Relaxed point defects in CuLi5Si3O9 (P21)

Each is one defect in a periodic cell, named by the atoms that it adds and removes. Nearby atoms may have rearranged, and its site needn't be the most stable one. Unless it was free, the lattice is the bulk crystal's, which may come from another functional.

Cu in place of one O atom (Cu7Li30O53Si18, charge +1), loosely relaxed in r2SCAN:
108
Lattice="-9.3568 4.6997 0.053 4.6035 4.6997 8.2136 4.7533 4.6997 -8.2665" pbc="T T T"
Cu -3.832 8.976 -8.075
Si 0.897 7.035 -7.773
O 0.86 6.675 -6.219
Si 3.836 4.702 -5.852
Li -2.218 9.427 -5.941
Li 0.809 4.725 -5.846
O -2.522 6.689 -5.834
O 4.121 6.322 -5.661
Li -0.741 7.106 -5.15
O 2.519 4.275 -5.078
O -4.163 8.675 -5.136
Si -3.854 7.022 -5.012
Si 5.494 7.055 -5.044
Li 2.271 7.077 -4.941
O -0.739 9.052 -4.808
O -3.85 6.638 -3.459
O 5.527 6.702 -3.482
Si -0.772 4.7 -3.319
Li 2.453 4.748 -3.224
O -0.505 6.355 -3.203
Si -0.75 9.406 -3.247
Li 2.436 9.388 -3.169
Li -3.827 4.702 -3.101
O -7.106 6.614 -3.13
Li -3.846 9.449 -3.117
O -0.429 11.047 -3.081
O 2.156 6.657 -2.993
O 0.628 3.995 -2.715
Si 0.921 2.382 -2.468
O 0.568 8.678 -2.512
O -2.03 4.314 -2.406
Li -5.393 7.06 -2.384
Li 3.938 7.107 -2.409
O -2.086 9.051 -2.438
Si 0.755 7.021 -2.268
Li -2.391 7.102 -2.344
Li -2.335 11.73 -2.297
O 3.962 4.311 -2.057
O 3.985 9.034 -2.038
O 0.997 2.18 -0.849
O 1.038 11.366 -0.805
Li -2.332 4.794 -0.562
Li 6.943 9.195 -0.604
Si -5.417 4.689 -0.463
Si 3.938 4.725 -0.52
Cu 1.247 5.573 -0.521
Li -2.287 9.346 -0.533
Si 3.933 9.417 -0.496
O -2.632 1.819 -0.401
O -2.565 6.74 -0.447
O -5.179 6.347 -0.287
O 4.183 6.377 -0.35
O 4.141 11.06 -0.297
O -2.573 11.349 -0.339
Cu -0.542 6.961 -0.18
Cu -0.727 1.47 -0.147
Cu 0.76 9.094 -0.091
Cu -0.691 11.493 -0.064
Cu 0.064 3.599 -0.018
O -4.086 3.989 0.293
O 2.583 4.41 0.308
O -4.145 8.713 0.344
O 5.234 8.698 0.299
O -6.706 4.285 0.411
O 2.638 8.999 0.36
Li -6.984 7.014 0.548
Si 5.489 7.048 0.467
Si -3.844 7.062 0.468
Li 2.386 11.676 0.511
Li 2.532 7.166 0.725
O -0.951 8.923 0.784
O 8.341 9.049 0.774
O -1.107 4.633 0.852
O 5.417 6.642 2.002
O -3.871 6.651 2.008
Li 2.352 4.702 2.265
Si -0.863 9.362 2.343
Li 2.339 9.466 2.25
Li -3.889 4.713 2.413
Si -0.925 4.773 2.443
O 2.073 6.632 2.444
O -7.308 6.678 2.422
Li -3.92 9.398 2.414
O -0.58 11.004 2.47
O -0.614 6.377 2.692
O 0.454 4.002 3.022
Li -5.489 7.044 3.115
Li 3.85 7.042 3.124
O 0.498 8.698 3.077
O -2.188 9.004 3.146
O -2.203 4.282 3.25
Li 6.94 7.019 3.157
Li -2.434 7.085 3.246
Si 0.779 7.052 3.291
O 3.783 8.998 3.348
O 3.855 4.293 3.406
O 0.831 6.697 4.848
Si 3.883 4.657 4.965
Li -2.273 9.386 5.023
Li 0.808 4.738 5.14
O 4.175 6.317 5.122
O -2.508 6.633 5.101
O -4.109 8.673 5.704
O 2.576 4.273 5.804
Si -3.822 7.043 5.89
Li -0.789 7.051 5.852
Li 2.268 7.092 5.984
O -0.797 9 6.208

Cu in place of one O atom (Cu7Li30O53Si18, charge -1), loosely relaxed in r2SCAN:
108
Lattice="-9.3568 4.6997 0.053 4.6035 4.6997 8.2136 4.7533 4.6997 -8.2665" pbc="T T T"
Si 0.845 7.038 -7.734
O 0.844 6.686 -6.177
Li -2.372 9.461 -6.069
Li 0.787 4.73 -5.845
Si 3.81 4.704 -5.846
O -2.578 6.705 -5.842
O 4.045 6.314 -5.545
Li -0.798 7.134 -5.162
O 2.489 4.239 -5.095
O -4.188 8.701 -5.094
Si 5.435 7.026 -4.95
O -0.91 9.167 -5.013
Si -3.855 7.059 -4.943
Li 2.203 7.137 -4.849
Si -0.801 9.493 -3.451
O -3.773 6.693 -3.386
O 5.5 6.664 -3.39
Si -0.75 4.714 -3.31
Li 2.452 4.676 -3.283
O -0.501 6.372 -3.179
O -0.474 11.119 -3.181
Li -3.79 4.718 -3.092
O -7.121 6.563 -3.1
Li 2.428 9.508 -3.101
O 0.611 8.765 -3.044
Li -3.853 9.413 -3.041
O 2.113 6.615 -2.858
O 0.641 3.934 -2.788
O -2.032 9.07 -2.516
Si 0.906 2.341 -2.418
O -2.019 4.263 -2.433
Li -5.4 7.028 -2.346
Li -2.277 7.113 -2.276
Li 3.916 7.075 -2.3
Li 7.01 7.072 -2.306
Si 0.701 7.288 -2.262
O 3.889 4.277 -2.004
O 3.927 9.022 -1.965
Cu 1.651 5.479 -1.142
O 0.98 11.225 -0.866
O 0.975 2.051 -0.831
Li -2.086 9.435 -0.572
Li 7.02 9.356 -0.557
Li -2.241 4.605 -0.516
Si -5.412 4.708 -0.501
O -2.675 1.879 -0.388
Si 4.076 4.601 -0.435
O -5.043 6.33 -0.389
O -2.391 6.509 -0.393
Cu 0.729 8.646 -0.375
Si 3.87 9.377 -0.411
O 4.225 6.288 -0.311
Cu -0.347 6.6 -0.329
O -2.552 11.411 -0.342
O 4.084 11.029 -0.221
Cu -0.76 2.197 -0.032
Cu -8.668 4.599 0.04
Cu -0.643 11.696 0.012
O -3.792 8.66 0.084
Cu 0.333 4.405 0.173
O -4.155 3.975 0.328
O -6.76 4.369 0.309
O 5.215 8.688 0.341
Si -3.698 7.015 0.388
O 2.597 8.911 0.44
Li 2.287 2.368 0.526
Si 5.505 7.038 0.48
Li 2.234 11.751 0.47
O 3.114 4.036 0.692
Li 2.358 6.976 0.67
O 8.351 9.094 0.788
O -0.795 9.217 0.778
O -1.318 4 1.072
O -3.854 6.693 1.948
O 5.439 6.614 2.015
Li 2.396 4.685 2.295
Li 2.29 9.447 2.25
Li -3.917 4.751 2.398
Li -3.936 9.352 2.409
Si -0.85 9.414 2.35
Si -0.988 4.65 2.505
O 2.075 6.605 2.489
O -7.415 6.662 2.459
O -0.62 6.279 2.555
O -0.617 11.038 2.667
Li -5.541 7.118 2.932
Li 3.845 7.079 3.11
O 0.47 8.654 3.084
O -2.185 8.972 3.103
O 0.394 3.972 3.186
Li 6.915 7.003 3.2
Li -2.428 7.054 3.203
Si 0.726 6.997 3.254
O 3.772 9.052 3.341
O -2.266 4.362 3.395
O 3.867 4.277 3.462
O 0.727 6.638 4.816
Si 3.855 4.666 5.006
Li -2.284 9.326 5.007
O 4.148 6.314 5.13
O -2.531 6.732 5.086
Li 0.735 4.709 5.174
O 2.525 4.316 5.827
O -4.16 8.686 5.796
Si -3.875 7.04 5.879
Li 2.232 7.037 5.928
Li -0.82 7.057 5.866
O -0.765 8.975 6.179

Cu in place of one O atom (Cu7Li30O53Si18, charge -3), loosely relaxed in r2SCAN:
108
Lattice="-9.3568 4.6997 0.053 4.6035 4.6997 8.2136 4.7533 4.6997 -8.2665" pbc="T T T"
O 0.816 6.627 -6.279
Li -2.327 9.416 -5.988
Li 0.84 4.709 -5.895
Si 3.84 4.658 -5.856
O -2.545 6.672 -5.804
O 4.128 6.246 -5.567
Li 2.37 7.33 -5.34
Li -0.744 7.091 -5.196
O 2.521 4.188 -5.105
O -4.15 8.664 -5.109
Si 5.456 7.018 -4.957
Si -3.826 7.04 -4.912
O -0.86 9.067 -4.91
O 2.24 6.829 -3.499
O -3.747 6.693 -3.351
O 5.521 6.685 -3.387
Si -0.764 9.468 -3.364
Si -0.707 4.71 -3.323
Li 2.421 4.847 -3.302
Li 2.489 9.537 -3.256
O -0.404 6.365 -3.242
O -0.453 11.111 -3.167
Li -3.783 4.744 -3.053
O -7.127 6.543 -3.126
O 0.663 8.816 -2.86
Li -3.86 9.453 -2.833
O 0.645 3.938 -2.729
Si 0.972 7.195 -2.578
Si 0.924 2.336 -2.42
O -1.988 4.304 -2.447
Li 3.863 7.112 -2.437
O -1.99 9.048 -2.425
Li -5.411 7.107 -2.304
Li 7.007 7.083 -2.308
Li -2.246 7.053 -2.158
O 3.831 4.307 -2.037
O 3.901 9.027 -2.017
O 0.978 1.972 -0.851
Cu 1.211 6.038 -0.806
O 0.978 11.341 -0.833
Si 3.163 4.943 -0.687
Li 7.045 9.371 -0.572
O -2.704 1.837 -0.518
Li -2.29 4.483 -0.484
Si -5.436 4.715 -0.502
Li -2.214 9.378 -0.463
Si 3.848 9.373 -0.455
O -5.171 6.347 -0.356
Cu 0.486 8.22 -0.392
O -2.613 11.377 -0.378
O -2.588 6.371 -0.34
O 4.098 6.375 -0.303
O 4.064 11.031 -0.3
Cu -0.733 11.518 -0.083
Cu -0.51 2.516 0.131
Cu -8.639 4.519 0.111
O -4.175 3.953 0.278
O -3.728 8.662 0.3
O 5.192 8.675 0.296
Si -3.891 2.312 0.437
O -6.749 4.328 0.354
Cu -0.748 6.262 0.354
Si 5.433 6.992 0.437
O 2.563 8.971 0.407
Si -3.823 7.086 0.452
Li 2.266 11.678 0.49
O 2.952 4.006 0.65
Cu 0.848 4.403 0.639
Li -6.945 6.913 0.577
Li 2.515 7.141 0.796
O 8.359 9.089 0.772
O -0.688 9.244 0.757
O -1.607 3.557 1.18
O -4.006 6.642 1.995
O 5.435 6.622 1.991
Si -0.949 4.71 2.228
Li -3.89 9.264 2.182
Li 2.33 9.449 2.243
Li -3.949 4.778 2.346
Li 2.539 4.754 2.345
Si -0.795 9.392 2.343
O -7.352 6.629 2.51
O 2.157 6.641 2.564
O -0.57 6.391 2.668
O -0.584 11.015 2.686
Li -5.531 7.124 3.015
O 0.35 3.946 3.137
Li 3.934 7.059 3.145
O 0.554 8.705 3.104
O -2.135 8.926 3.061
O -2.26 4.666 3.197
Li -2.437 6.893 3.195
Li -2.427 11.672 3.223
Si 0.789 7.043 3.306
O 3.827 9.02 3.336
O 3.934 4.298 3.442
O 0.791 6.688 4.868
Si 3.879 4.68 4.985
Li -2.277 9.299 4.953
Li 0.729 4.73 5.149
O 4.146 6.333 5.129
O -2.514 6.759 5.12
O 2.543 4.303 5.78
O -4.146 8.708 5.773
Li 2.293 7.05 5.931
Si -3.861 7.069 5.895
Li -0.797 7.057 5.889
O -0.791 8.993 6.173

Cu in place of one O atom (Cu7Li30O53Si18, charge -2, atomic moments summing to 0.6 μB), loosely relaxed in r2SCAN:
108
Lattice="-9.3568 4.6997 0.053 4.6035 4.6997 8.2136 4.7533 4.6997 -8.2665" pbc="T T T"
O 0.819 6.656 -6.267
Li -2.334 9.403 -5.987
Si 3.825 4.66 -5.854
Li 0.845 4.755 -5.84
O -2.531 6.687 -5.821
O 4.113 6.252 -5.585
Li 2.363 7.349 -5.322
Li -0.74 7.112 -5.196
O 2.521 4.19 -5.079
O -4.161 8.66 -5.109
Si -3.834 7.027 -4.953
Si 5.44 7.026 -4.974
O -0.84 9.098 -4.922
O 2.233 6.805 -3.483
O -3.775 6.66 -3.394
O 5.501 6.695 -3.402
Si -0.764 9.471 -3.367
Si -0.709 4.723 -3.285
Li 2.437 4.827 -3.256
Li 2.482 9.546 -3.251
O -0.417 6.382 -3.201
O -0.464 11.111 -3.154
Li -3.796 4.709 -3.086
O -7.149 6.541 -3.121
Li -3.85 9.429 -3.021
O 0.651 8.807 -2.842
O 0.644 3.951 -2.68
Si 0.972 7.191 -2.557
O -2.016 9.044 -2.461
Si 0.908 2.337 -2.404
O -2.001 4.334 -2.416
Li -5.424 7.051 -2.389
Li 3.85 7.101 -2.435
Li 6.991 7.077 -2.305
Li -2.253 7.056 -2.242
O 3.889 4.271 -2.068
O 3.898 9.027 -2.003
O 0.949 1.95 -0.841
Cu 1.342 5.999 -0.807
O 0.987 11.324 -0.832
Li 7.048 9.4 -0.573
O -2.71 1.844 -0.513
Li -2.296 4.556 -0.478
Si -5.459 4.695 -0.52
Si 3.774 4.682 -0.507
Li -2.206 9.349 -0.522
O -5.178 6.335 -0.389
O -2.556 6.573 -0.353
Cu 0.651 8.218 -0.357
Si 3.851 9.382 -0.445
O 4.151 6.326 -0.257
O 4.061 11.035 -0.276
O -2.596 11.339 -0.346
Cu -0.713 11.541 -0.065
Cu -0.547 2.527 0.12
Cu -8.669 4.51 0.098
O -4.054 8.713 0.141
O -4.179 3.976 0.265
O -6.767 4.344 0.349
Cu -0.668 6.264 0.307
O 5.202 8.677 0.303
Si -3.885 2.33 0.447
Si -3.882 7.082 0.405
O 2.579 8.94 0.426
Si 5.477 7.027 0.477
Li 2.271 11.702 0.486
Cu 0.861 4.39 0.617
Li -7.031 6.851 0.586
O 2.863 3.98 0.652
O -0.738 9.123 0.73
Li 2.588 7.096 0.836
O 8.335 9.068 0.778
O -1.637 3.595 1.158
O 5.439 6.62 2.02
O -4.001 6.742 1.961
Si -0.96 4.731 2.208
Li -3.945 4.812 2.345
Li -3.905 9.308 2.347
Si -0.8 9.369 2.308
Li 2.348 9.457 2.261
Li 2.46 4.729 2.404
O -7.363 6.619 2.509
O 2.162 6.63 2.58
O -0.576 11.002 2.603
O -0.567 6.401 2.651
Li -5.556 7.114 3.04
O -2.148 8.938 3.043
O 0.354 3.955 3.092
O 0.55 8.705 3.086
O -2.262 4.686 3.197
Li -2.419 6.911 3.196
Li 3.925 7.078 3.184
Li -2.416 11.678 3.237
Si 0.789 7.044 3.304
O 3.833 9.032 3.374
O 3.913 4.297 3.456
O 0.781 6.702 4.868
Si 3.861 4.684 5.003
Li -2.295 9.29 4.952
O 4.131 6.339 5.135
O -2.528 6.769 5.109
Li 0.723 4.741 5.165
O 2.526 4.301 5.793
O -4.162 8.709 5.785
Si -3.869 7.069 5.901
Li -0.809 7.051 5.879
Li 2.277 7.074 5.942
O -0.811 8.984 6.157

Cu in place of one O atom (Cu7Li30O53Si18, charge -4, atomic moments summing to 0.7 μB), loosely relaxed in r2SCAN:
108
Lattice="-9.3568 4.6997 0.053 4.6035 4.6997 8.2136 4.7533 4.6997 -8.2665" pbc="T T T"
O 0.795 6.612 -6.301
Li -2.336 9.428 -5.975
Li 0.832 4.705 -5.908
Si 3.844 4.644 -5.849
O -2.563 6.668 -5.785
O 4.142 6.225 -5.583
Li 2.368 7.33 -5.407
Li -0.751 7.099 -5.218
O 2.518 4.187 -5.104
O -4.148 8.664 -5.086
Si -3.823 7.046 -4.865
Si 5.443 7.011 -4.94
O -0.862 9.069 -4.917
O 2.259 6.851 -3.603
Si -0.711 4.701 -3.359
O -0.433 6.359 -3.357
O 5.508 6.647 -3.374
Si -0.754 9.445 -3.363
Li 2.407 4.868 -3.293
O -3.726 6.709 -3.304
Li 2.489 9.488 -3.301
O -0.446 11.092 -3.161
O -7.127 6.536 -3.137
Li -3.782 4.742 -3.032
O 0.661 8.776 -2.87
O 0.638 3.92 -2.765
Li -3.871 9.451 -2.775
Si 0.981 7.133 -2.656
O -1.978 4.309 -2.455
Li 3.835 7.11 -2.452
Si 0.926 2.33 -2.431
O -1.989 9.043 -2.427
Li -5.421 7.125 -2.282
Li 7.003 7.066 -2.322
Li -2.197 7.045 -2.133
O 3.79 4.323 -2.008
O 3.898 9.022 -2.015
O 1.003 1.961 -0.866
Cu 1.241 6.161 -0.821
O 0.992 11.362 -0.832
Si 3.113 4.969 -0.657
Li 7.051 9.34 -0.578
Li -2.215 4.509 -0.465
Si -5.432 4.717 -0.501
Li -2.2 9.383 -0.463
Si 3.86 9.391 -0.457
O -5.162 6.348 -0.364
O -2.625 11.385 -0.405
O -2.57 6.372 -0.331
O 4.089 6.384 -0.295
Cu 0.479 8.262 -0.267
O 4.078 11.049 -0.327
Cu -0.733 11.509 -0.079
Cu -0.472 2.509 0.137
Cu -8.633 4.525 0.111
O -4.16 3.956 0.257
O -3.707 8.66 0.3
O 5.203 8.68 0.291
Si -3.859 2.316 0.421
O -6.738 4.332 0.37
Cu -0.698 6.315 0.44
Si 5.43 6.995 0.426
Si -3.81 7.084 0.446
O 2.59 9.018 0.434
Li 2.277 11.66 0.499
Cu 0.847 4.481 0.599
Li -6.963 6.936 0.591
O 2.966 4 0.662
Li 2.481 7.174 0.849
O 8.37 9.046 0.781
O -0.716 9.41 0.783
O -1.669 3.458 1.167
O -4.015 6.644 1.988
O 5.451 6.618 1.98
Si -0.952 4.668 2.158
Li -3.885 9.256 2.167
Li -3.956 4.779 2.324
Li 2.52 4.753 2.343
Li 2.32 9.454 2.252
Si -0.806 9.423 2.374
O -7.353 6.634 2.534
O 2.168 6.634 2.624
O -0.57 6.39 2.703
O -0.6 11.026 2.79
Li -5.536 7.122 3.006
O -2.271 4.67 3.139
Li 3.942 7.039 3.143
O 0.55 8.715 3.105
O -2.143 8.914 3.068
O 0.305 3.922 3.193
Li -2.422 6.851 3.183
Li 6.922 6.986 3.175
Si 0.78 7.046 3.323
O 3.819 8.974 3.31
O 3.937 4.293 3.429
O 0.785 6.715 4.893
Si 3.879 4.666 4.973
Li -2.283 9.3 4.951
Li 0.713 4.742 5.137
O 4.148 6.315 5.13
O -2.514 6.73 5.111
O 2.541 4.282 5.76
O -4.142 8.694 5.754
Li -0.806 7.049 5.897
Si -3.854 7.055 5.89
Li 2.301 7.056 5.931
O -0.811 8.995 6.173
O 1.895 6.491 7.665

Cu in place of one Si atom (Cu7Li30O54Si17, charge -3), loosely relaxed in r2SCAN:
108
Lattice="-9.3568 4.6997 0.053 4.6035 4.6997 8.2136 4.7533 4.6997 -8.2665" pbc="T T T"
Si 0.829 7.049 -7.792
O 0.793 6.592 -6.261
Li -2.181 9.448 -6.002
Si 3.856 4.684 -5.867
O -2.554 6.628 -5.803
O 4.117 6.315 -5.661
Li -0.748 7.051 -5.18
O 2.555 4.257 -5.065
Li 2.278 7.048 -5.116
O -4.141 8.681 -5.108
Si -3.86 7.029 -4.962
Si 5.475 7.039 -5.026
O -0.785 8.969 -4.82
O 5.534 6.693 -3.463
O -3.836 6.647 -3.415
Si -0.734 4.66 -3.263
O 2.261 6.639 -3.275
Si -0.745 9.373 -3.274
Li 2.454 9.391 -3.255
Li 2.497 4.688 -3.204
O -0.392 6.305 -3.166
O -7.107 6.651 -3.062
O -0.447 11.011 -3.072
Li -3.85 4.727 -3.026
Li -3.836 9.445 -3.035
O 0.631 3.975 -2.589
O 0.624 8.653 -2.625
Si 0.956 7.032 -2.46
O -2.067 9.027 -2.461
O -2.037 4.29 -2.414
Li 3.934 7.046 -2.383
Li -2.336 7.098 -2.396
Si 0.929 2.354 -2.332
Li 7.003 7.041 -2.303
Li -5.345 7.085 -2.151
O 3.925 9.005 -2.072
O 3.976 4.374 -1.995
O 1.167 6.672 -0.905
O 0.978 2.042 -0.757
O 0.983 11.365 -0.815
O -2.375 6.773 -0.656
Si -5.478 4.73 -0.478
Li -2.328 4.861 -0.52
O 6.74 6.776 -0.456
Li -2.413 8.863 -0.453
Li 7.023 9.285 -0.525
Si 3.91 9.384 -0.518
O -2.642 1.888 -0.379
Si 3.978 4.795 -0.437
O -5.411 6.312 -0.406
O 4.035 6.52 -0.384
O 4.124 11.041 -0.368
Cu -0.593 6.841 -0.274
Cu -0.78 2.206 -0.06
Cu -0.765 11.475 -0.118
Cu 0.76 4.595 0.073
Cu 0.721 9.196 0.08
Cu -8.577 4.524 0.172
O 5.213 8.722 0.247
O -4.142 3.983 0.302
O -6.727 4.164 0.415
O 2.645 4.351 0.375
Si 5.433 6.99 0.44
O 2.606 9.013 0.352
O -4.036 9.265 0.45
Li -6.87 7.074 0.523
Li 2.341 7.062 0.502
Li 2.304 11.682 0.501
O -0.982 4.318 0.806
O -0.992 9.103 0.84
O 8.383 9.068 0.776
Cu -3.305 6.794 0.899
O 5.404 6.865 2.027
Li 2.362 4.753 2.232
Li -3.974 8.82 2.339
Li 5.42 9.207 2.294
Li 2.355 9.385 2.267
Si -0.931 4.706 2.368
O -7.342 6.655 2.439
O 2.047 6.688 2.386
Si -0.915 9.409 2.407
Li -3.962 4.931 2.472
O -4.052 6.8 2.541
O -0.608 6.309 2.636
O -0.616 11.039 2.594
O 0.424 3.98 3.087
Li 3.851 6.992 3.088
O 0.444 8.68 3.116
O -2.238 4.263 3.155
Li 6.889 7.006 3.205
Li -5.645 7.124 3.21
O -2.2 9.025 3.247
Si 0.749 7.033 3.259
Li -2.433 7.079 3.328
O 3.736 4.388 3.438
O 3.808 8.967 3.404
O 0.825 6.639 4.81
Si 3.859 4.69 4.994
Li 0.785 4.686 5.137
Li -2.266 9.43 5.084
O 4.182 6.328 5.174
O -2.494 6.591 5.16
O -4.131 8.647 5.659
O 2.562 4.303 5.847
Si -3.84 7.022 5.881
Li -0.789 7.018 5.893
Li 2.253 7.071 5.977
O -0.804 8.892 6.209

Cu in place of one Si atom (Cu7Li30O54Si17, charge -2, atomic moments summing to 0.9 μB), loosely relaxed in r2SCAN:
108
Lattice="-9.3568 4.6997 0.053 4.6035 4.6997 8.2136 4.7533 4.6997 -8.2665" pbc="T T T"
O 0.809 6.611 -6.241
Li -2.205 9.433 -5.981
Si 3.852 4.684 -5.867
O -2.551 6.634 -5.812
O 4.121 6.316 -5.663
Li -0.751 7.051 -5.167
O 2.549 4.264 -5.063
Li 2.286 7.054 -5.074
O -4.143 8.677 -5.119
Si -3.862 7.024 -4.975
Si 5.482 7.037 -5.024
O -0.781 8.972 -4.812
O 5.535 6.693 -3.46
O -3.842 6.641 -3.428
Si -0.729 4.656 -3.258
Si -0.745 9.375 -3.265
Li 2.49 4.696 -3.197
O 2.244 6.644 -3.217
Li 2.455 9.38 -3.243
O -0.417 6.306 -3.128
O -7.095 6.64 -3.072
O -0.444 11.014 -3.075
Li -3.84 4.724 -3.038
Li -3.843 9.442 -3.049
O 0.636 3.968 -2.585
O 0.611 8.653 -2.597
O -2.073 9.031 -2.457
O -2.037 4.268 -2.427
Si 0.927 7.029 -2.415
Li 3.942 7.031 -2.371
Li -2.334 7.097 -2.411
Si 0.939 2.347 -2.347
Li 7.003 7.038 -2.293
Li -5.347 7.08 -2.195
O 3.94 9.004 -2.056
O 3.968 4.369 -2.009
O 1.071 6.671 -0.856
O 1.005 2.022 -0.771
O 0.988 11.364 -0.807
O -2.414 6.728 -0.664
Li -2.296 4.831 -0.561
Si -5.464 4.716 -0.47
Li -2.384 8.99 -0.5
Li 7.049 9.336 -0.537
Si 3.913 9.405 -0.511
O -2.618 1.918 -0.367
Si 3.988 4.746 -0.442
O -5.33 6.313 -0.373
O 4.139 11.058 -0.352
O -2.617 11.419 -0.375
O 4.097 6.459 -0.341
Cu -0.748 2.207 -0.068
Cu -0.662 6.941 -0.11
Cu -0.755 11.527 -0.092
Cu -8.595 4.567 0.146
Cu 0.765 4.559 0.091
Cu 0.734 9.249 0.065
O -4.13 4.001 0.325
O 5.229 8.742 0.263
O -6.731 4.206 0.414
O 2.644 4.338 0.37
O -4.051 9.003 0.41
O 2.621 9.005 0.356
Si -3.902 2.36 0.493
Li 2.342 7.037 0.494
Li -6.888 7.061 0.538
Si 5.451 7.06 0.454
Li 2.304 11.719 0.507
Cu -3.65 6.925 0.667
O -0.994 4.362 0.798
O -0.982 9.032 0.84
O 8.374 9.053 0.777
O 5.419 6.798 2.018
Li 2.374 4.743 2.236
Li 5.429 9.29 2.329
Li 2.364 9.389 2.269
Si -0.917 4.702 2.37
O -7.331 6.653 2.446
O 2.05 6.677 2.385
O -4.032 6.775 2.447
Li -3.967 8.907 2.359
Si -0.904 9.393 2.402
Li -3.967 4.892 2.465
O -0.618 6.322 2.6
O -0.613 11.024 2.565
O 0.43 3.982 3.085
Li 3.857 7 3.083
O 0.454 8.678 3.113
O -2.234 4.279 3.153
Si 0.749 7.029 3.249
Li 6.9 7.012 3.201
Li -5.617 7.105 3.215
O -2.197 8.999 3.227
Li -2.441 7.067 3.314
O 3.753 4.366 3.44
O 3.828 8.981 3.402
O 0.805 6.627 4.798
Si 3.865 4.687 4.995
Li 0.787 4.679 5.134
Li -2.268 9.416 5.073
O 4.19 6.325 5.165
O -2.5 6.589 5.152
O -4.126 8.646 5.67
O 2.566 4.305 5.851
Si -3.838 7.02 5.887
Li -0.79 7.024 5.878
Li 2.249 7.056 5.962
O -0.801 8.908 6.216

Si in place of one O atom (Cu6Li30O53Si19, charge +2), loosely relaxed in r2SCAN:
108
Lattice="-9.3568 4.6997 0.053 4.6035 4.6997 8.2136 4.7533 4.6997 -8.2665" pbc="T T T"
Si 0.804 7.031 -7.782
O 0.78 6.627 -6.243
Li -2.271 9.413 -5.983
Li 0.805 4.689 -5.86
Si 3.844 4.688 -5.881
O -2.57 6.651 -5.851
O 4.147 6.316 -5.741
Li -0.799 7.083 -5.204
Li 2.311 7.061 -5.158
O -4.143 8.695 -5.151
O 2.53 4.26 -5.104
Si -3.845 7.049 -4.968
Si 5.503 7.017 -5.039
O -0.812 9.014 -4.849
O 5.517 6.634 -3.488
O -3.813 6.672 -3.415
Si -0.771 4.649 -3.306
Li 2.461 4.699 -3.264
O -0.49 6.314 -3.256
O 2.24 6.635 -3.308
Si -0.794 9.379 -3.295
Li 2.462 9.396 -3.303
Li -3.834 4.717 -3.07
O -7.16 6.605 -3.07
Li -3.838 9.391 -3.094
O -0.506 11.022 -3.114
O 0.604 8.672 -2.659
O 0.604 3.992 -2.592
Si 0.879 7.019 -2.595
Li 3.933 7.046 -2.466
O -2.055 4.299 -2.421
Li -5.419 7.049 -2.388
O -2.056 8.971 -2.401
Si 0.896 2.368 -2.34
Li -2.351 7.038 -2.274
Li 6.973 7.077 -2.345
Si 0.843 11.657 -2.34
O 3.922 4.303 -2.067
O 3.904 8.979 -2.07
O 0.867 11.099 -0.81
O 0.976 2.168 -0.727
Li 6.988 9.39 -0.594
Li -2.266 9.509 -0.569
Li -2.285 4.635 -0.534
Si -5.48 4.681 -0.484
Si 3.956 4.679 -0.524
Si 3.897 9.38 -0.532
O -2.657 1.924 -0.378
O -2.627 6.544 -0.376
O -2.555 11.374 -0.391
O -5.239 6.336 -0.303
O 4.17 6.334 -0.347
Si 0.762 6.606 -0.349
Cu 0.805 8.987 -0.321
O 4.089 11.031 -0.35
Cu -0.795 2.154 0.012
Cu 0.866 4.377 -0.014
Cu -8.671 4.641 0.025
Cu -0.625 11.896 0.133
O 5.22 8.693 0.247
O -4.184 3.983 0.324
O -4.066 8.677 0.265
O 2.713 4.215 0.399
O -6.8 4.295 0.351
Si 5.512 7.048 0.414
O 2.632 8.919 0.372
Si -3.922 7.017 0.469
Cu -1.094 7.279 0.496
Li 2.217 11.731 0.476
Li -6.952 6.945 0.596
O -0.889 4.295 0.75
O 8.326 9.042 0.746
O -0.91 9.207 0.774
Li 2.896 7.141 1.008
O 5.395 6.648 1.958
O -3.941 6.663 2.021
Si -0.871 4.676 2.333
Li 2.345 9.446 2.276
Li 2.413 4.65 2.354
Li -3.963 4.707 2.374
O -7.288 6.663 2.445
Li -3.913 9.381 2.407
Si -0.858 9.436 2.386
O -0.597 6.314 2.549
O 2.122 6.575 2.567
O -0.623 11.054 2.609
O 0.494 8.67 3.021
O 0.46 3.971 3.068
O -2.222 4.288 3.07
O -2.177 8.956 3.131
Li 6.888 7.045 3.2
Li -5.507 7.052 3.155
Li -2.485 7.039 3.267
Si 0.758 7.02 3.277
Li 3.91 6.955 3.256
O 3.818 8.913 3.371
O 3.918 4.299 3.479
O 0.7 6.677 4.834
Si 3.866 4.649 5.042
Li -2.322 9.362 5.032
Li 0.742 4.719 5.124
O -2.58 6.613 5.126
O 4.16 6.302 5.227
O 2.509 4.302 5.81
O -4.179 8.609 5.848
Li -0.862 7.06 5.854
Li 2.2 7.055 5.943
O -0.824 8.997 6.189
